Relaxed structures: Fm-3m Ni(110) on P42/nmc HfO2(001)

3 cells of Ni(110) on 2 of HfO2(001), with [001] along [100]; the film is strained by +2.8% and −3.1% in the plane and +0.2% along its normal. The learned potential PET-MAD placed the film on the substrate, for up to three pairs of terminations. DFT then relaxed up to 6 Å on each side of the interface, with the rest of the substrate held and the rest of the film rigid, and the same atoms of each slab alone.

The interface (Hf14Ni30O28), relaxed in r2SCAN+rVV10:
72
Lattice="3.5642 0 0 0 7.1284 0 0 0 43.2" pbc="T T F"
O 1.755 0.008 6.502
O 1.755 3.572 6.502
Hf 1.76 1.789 7.446
Hf 1.76 5.354 7.446
O 3.543 1.791 8.38
O 3.543 5.355 8.38
O 1.761 0.007 9.111
O 1.761 3.571 9.111
Hf 3.541 0.001 10.084
Hf 3.541 3.565 10.084
O 3.56 1.783 11.083
O 3.56 5.347 11.083
O 1.784 0 11.681
O 1.784 3.564 11.681
Hf 1.782 1.782 12.694
Hf 1.782 5.346 12.694
O 0 1.782 13.732
O 0 5.346 13.732
O 1.782 0 14.232
O 1.782 3.564 14.232
Hf 0 0 15.27
Hf 0 3.564 15.27
O 0 1.782 16.309
O 0 5.346 16.309
O 1.782 0 16.808
O 1.782 3.564 16.808
Hf 1.782 1.782 17.846
Hf 1.782 5.346 17.846
O 0.003 1.798 18.86
O 3.561 5.362 18.869
O 1.768 0.013 19.447
O 1.768 3.586 19.447
Hf 0.001 0.013 20.449
Hf 0.001 3.58 20.449
O 3.309 1.797 21.395
O 3.417 5.361 21.44
O 1.54 0.003 22.163
O 1.539 3.591 22.163
Hf 1.774 1.797 23.079
Hf 1.349 5.361 23.108
O 3.537 1.792 23.949
O 3.15 5.352 24.047
Ni 2.79 4.179 25.64
Ni 2.79 6.525 25.64
Ni 2.83 1.788 25.697
Ni 1.053 0.594 26.815
Ni 1.053 2.981 26.815
Ni 1.028 5.352 26.834
Ni 2.83 4.156 28.037
Ni 2.83 6.547 28.037
Ni 2.834 1.787 28.054
Ni 1.05 0.599 29.271
Ni 1.05 2.975 29.272
Ni 1.046 5.351 29.276
Ni 2.83 1.787 30.491
Ni 2.829 4.162 30.487
Ni 2.829 6.54 30.487
Ni 1.048 0.599 31.699
Ni 1.048 2.975 31.699
Ni 1.048 5.351 31.699
Ni 2.83 1.787 32.928
Ni 2.83 4.163 32.928
Ni 2.83 6.539 32.928
Ni 1.048 0.599 34.157
Ni 1.048 2.975 34.157
Ni 1.048 5.351 34.157
Ni 2.83 1.787 35.386
Ni 2.83 4.163 35.386
Ni 2.83 6.539 35.386
Ni 1.048 0.599 36.616
Ni 1.048 2.975 36.616
Ni 1.048 5.351 36.616

The strained slab of Fm-3m Ni(110) alone (Ni30), relaxed in r2SCAN+rVV10:
30
Lattice="3.5642 0 0 0 7.1284 0 0 0 25.6" pbc="T T F"
Ni 2.844 1.785 7.414
Ni 2.844 4.161 7.414
Ni 2.844 6.537 7.414
Ni 1.062 0.597 8.502
Ni 1.062 2.973 8.501
Ni 1.062 5.349 8.502
Ni 2.844 1.785 9.751
Ni 2.844 4.161 9.751
Ni 2.844 6.537 9.751
Ni 1.062 0.597 10.979
Ni 1.062 2.973 10.979
Ni 1.062 5.349 10.979
Ni 2.844 1.785 12.192
Ni 2.844 4.161 12.192
Ni 2.844 6.537 12.192
Ni 1.062 0.597 13.415
Ni 1.062 2.973 13.415
Ni 1.062 5.349 13.415
Ni 2.844 1.785 14.644
Ni 2.844 4.161 14.644
Ni 2.844 6.537 14.644
Ni 1.062 0.597 15.873
Ni 1.062 2.973 15.873
Ni 1.062 5.349 15.873
Ni 2.844 1.785 17.102
Ni 2.844 4.161 17.102
Ni 2.844 6.537 17.102
Ni 1.062 0.597 18.331
Ni 1.062 2.973 18.331
Ni 1.062 5.349 18.331
